Relaxed crystal structures

LiAu2 (I4/mmm), relaxed in r2SCAN:
{"group": "I4/mmm", "cell": {"a": 2.783, "c": 12.398}, "sites": [["Li", "2a", 0, 0, 0], ["Au", "4e", 0, 0, 0.3456]]}

LiAg2 (I4/mmm), relaxed in r2SCAN:
{"group": "I4/mmm", "cell": {"a": 2.866, "c": 11.982}, "sites": [["Li", "2a", 0, 0, 0], ["Ag", "4e", 0, 0, 0.3379]]}

LiCu2 (I4/mmm), relaxed in r2SCAN:
{"group": "I4/mmm", "cell": {"a": 2.517, "c": 11.5}, "sites": [["Li", "2a", 0, 0, 0], ["Cu", "4e", 0, 0, 0.3276]]}

PdAg2 (I4/mmm), relaxed in PBEsol:
{"group": "I4/mmm", "cell": {"a": 2.836, "c": 11.824}, "sites": [["Pd", "2a", 0, 0, 0], ["Ag", "4e", 0, 0, 0.336]]}

Li2Pd (I4/mmm), relaxed in r2SCAN:
{"group": "I4/mmm", "cell": {"a": 3.091, "c": 8.813}, "sites": [["Pd", "2a", 0, 0, 0], ["Li", "4e", 0, 0, 0.3462]]}

LiAu2 (I4/mmm), relaxed in r2SCAN:
{"group": "I4/mmm", "cell": {"a": 3.281, "c": 8.961}, "sites": [["Li", "2a", 0, 0, 0], ["Au", "4e", 0, 0, 0.3441]]}

CuAu2 (I4/mmm), relaxed in PBEsol:
{"group": "I4/mmm", "cell": {"a": 2.831, "c": 11.351}, "sites": [["Cu", "2a", 0, 0, 0], ["Au", "4e", 0, 0, 0.3447]]}

Pt2Be (I4/mmm), relaxed in PBEsol:
{"group": "I4/mmm", "cell": {"a": 2.741, "c": 9.969}, "sites": [["Be", "2a", 0, 0, 0], ["Pt", "4e", 0, 0, 0.3565]]}

Pd2Zn (I4/mmm), relaxed in PBEsol:
{"group": "I4/mmm", "cell": {"a": 2.863, "c": 10.218}, "sites": [["Zn", "2a", 0, 0, 0], ["Pd", "4e", 0, 0, 0.3436]]}

Pt2Zn (I4/mmm), relaxed in r2SCAN:
{"group": "I4/mmm", "cell": {"a": 2.791, "c": 11.186}, "sites": [["Zn", "2a", 0, 0, 0], ["Pt", "4e", 0, 0, 0.3417]]}

Pt2Be (Pnma), relaxed in r2SCAN:
{"group": "Pnma", "cell": {"a": 5.394, "b": 3.869, "c": 7.385}, "sites": [["Pt", "4c", 0.0267, 0.25, 0.1981], ["Pt", "4c", 0.1601, 0.25, 0.5676], ["Be", "4c", 0.7133, 0.25, 0.6079]]}

Pt2Be (Fm-3m), relaxed in r2SCAN:
{"group": "Fm-3m", "cell": {"a": 5.47}, "sites": [["Pt", "8c", 0.25, 0.25, 0.25], ["Be", "4a", 0, 0, 0]]}
